Relaxed surfaces of LiAgB2S4 (I-4)

Miller indices refer to the conventional cell with roughly a = 5.3 Å, c = 8.6 Å. A slab's termination, or an adsorbate's site, needn't be the most stable one. Unless it was free, the lattice is the bulk crystal's, which may come from another functional.

A (100) slab (8 Ag, 16 B, 8 Li and 32 S atoms), relaxed in r2SCAN:
64
Lattice="8.4177 0 0 0 10.8633 0 0 0 25.3234" pbc="T T F"
Ag 0.756 7.53 7.168
S 2.3 5.689 7.279
S 7.346 9.047 7.254
S 5.051 7.043 7.628
S 5.43 1.059 7.846
B 3.538 6.411 8.431
Ag 3.073 3.522 8.539
B 6.326 8.202 8.576
Li 0.247 5.387 8.746
Li 0.09 10.477 8.674
B 6.192 2.26 9.053
B 4.597 0.078 9.162
S 5.446 3.825 9.305
S 5.134 9.317 9.693
S 7.741 1.654 9.834
S 3.111 0.876 9.894
S 7.457 7.182 9.892
S 3.431 6.376 10.258
S 1.262 4.018 10.417
S 1.274 9.348 10.397
Ag 6.285 5.356 11.139
Ag 6.362 0 11.289
B 0.164 2.641 11.316
Li 4.104 2.802 11.252
B 0.09 8.079 11.277
B 2.168 10.797 11.34
B 2.148 5.461 11.402
Li 4.137 8.187 11.496
S 1.145 1.295 12.266
S 0.986 6.688 12.319
S 7.456 3.59 12.568
S 7.48 9.043 12.615
S 3.272 9.968 12.708
S 3.248 4.557 12.755
S 5.195 1.46 13.004
S 5.354 6.853 13.058
Li 8.346 10.824 13.827
B 6.357 2.687 13.921
B 4.299 0.068 14.046
B 4.372 5.507 14.008
Ag 2.153 8.148 14.034
B 6.377 8.214 13.983
Li 8.313 5.346 14.071
Ag 2.076 2.792 14.184
S 5.471 4.13 14.906
S 5.483 9.663 14.927
S 7.64 1.771 15.065
S 3.248 0.966 15.432
S 7.32 7.271 15.429
S 3.532 6.493 15.49
S 0.925 9.694 15.63
S 1.238 4.322 16.018
B 0.388 8.07 16.161
B 1.983 5.887 16.27
Li 4.456 2.761 16.578
Li 4.299 8.534 16.649
B 2.117 10.808 16.747
Ag 7.282 4.626 16.784
B 7.747 1.737 16.893
S 1.222 7.088 17.478
S 0.842 1.105 17.695
S 6.509 2.459 18.044
S 3.137 9.964 18.07
Ag 4.965 0.618 18.155

A (121) slab (5 Ag, 10 B, 5 Li and 20 S atoms), relaxed in r2SCAN with the first 14 atoms held:
40
Lattice="5.6979 0 0 2.0689 9.3376 0 0 0 25.9324" pbc="T T F"
S 5.173 1.76 11.03
S 4.831 4.893 11.035
Ag 2.849 0.79 11.147
Li 2.589 4.166 11.731
S 4.201 7.82 11.868
B 2.329 7.542 12.314
B 5.698 1.58 12.898
S 1.848 2.189 12.99
S 2.064 5.926 13.364
S 7.42 9.059 13.369
Ag 5.438 4.956 13.481
Li 5.178 8.331 14.065
S 4.721 2.649 14.202
B 2.849 2.37 14.648
S 6.729 8.787 7.115
B 5.313 8.635 8.118
Ag 2.323 6.921 8.212
S 4.459 2.895 8.378
S 2.077 0.719 8.605
S 4.748 6.934 8.688
B 2.746 2.429 8.859
Li 5.501 0.167 9.298
S 1.618 3.764 9.441
B 5.453 3.378 9.972
B 5.172 6.731 10.575
S 7.042 7.316 10.653
B 2.633 5.793 15.218
S 4.478 6.385 15.32
S 2.48 0.751 15.645
S 2.233 3.892 15.704
Ag 2.138 9.316 16.044
Li 5.732 3.319 16.49
S 1.682 6.843 16.521
B 5.469 6.541 17.017
B 3.506 0.378 17.149
Ag 3.481 3.656 17.76
S 4.744 1.423 17.9
S 5.118 8.161 18.061
S 5.303 5.169 18.294
Li 3.243 6.646 18.408

A (102) slab (7 Ag, 14 B, 7 Li and 28 S atoms), relaxed in r2SCAN with the first 24 atoms held:
56
Lattice="5.4316 0 0 0 13.743 0 0 0 24.924" pbc="T T F"
S 1.388 2.478 10.527
Li 2.716 0.431 10.827
B 2.716 3.867 10.827
B 2.716 7.303 10.827
Ag 2.716 10.738 10.827
S 0.915 12.502 10.837
S 1.801 5.583 10.873
S 1.328 8.648 11.07
S 4.104 7.202 12.19
Ag 0 1.72 12.49
S 3.63 3.484 12.5
Li 0 5.156 12.49
B 0 8.592 12.49
S 4.517 10.308 12.537
B 0 12.027 12.49
S 4.044 13.373 12.734
S 1.388 11.927 13.854
S 1.801 1.29 14.2
B 2.716 3.009 14.154
Ag 2.716 6.445 14.154
S 0.915 8.208 14.164
Li 2.716 9.881 14.154
B 2.716 13.316 14.154
S 1.328 4.355 14.397
S 1.504 6.805 6.999
S 0.714 2.975 7.386
S 1.766 9.8 7.404
Li 2.441 4.604 7.622
Ag 2.556 1.405 7.708
S 1.405 12.808 7.846
B 2.336 8.084 7.872
B 2.478 11.333 8.172
S 4.197 11.346 8.771
Ag 0.09 5.941 8.91
B 0.072 2.575 9.085
Li 0.029 9.307 9.089
S 4.499 0.817 9.156
S 3.618 7.793 9.192
B 5.419 12.895 9.166
S 4.051 3.922 9.398
S 4.065 2.949 15.574
B 5.419 7.707 15.812
S 3.597 12.857 15.815
B 0.073 4.318 15.9
S 4.509 6.058 15.868
Ag 0.147 11.296 15.931
Li 0.031 1.004 16.108
S 4.151 9.207 16.162
B 2.517 9.177 16.94
B 2.321 12.48 17.122
Li 2.511 5.472 17.182
S 1.41 7.72 17.177
Ag 2.343 2.187 17.299
S 0.699 4.019 17.611
S 1.865 10.734 17.707
S 1.441 13.723 18.002
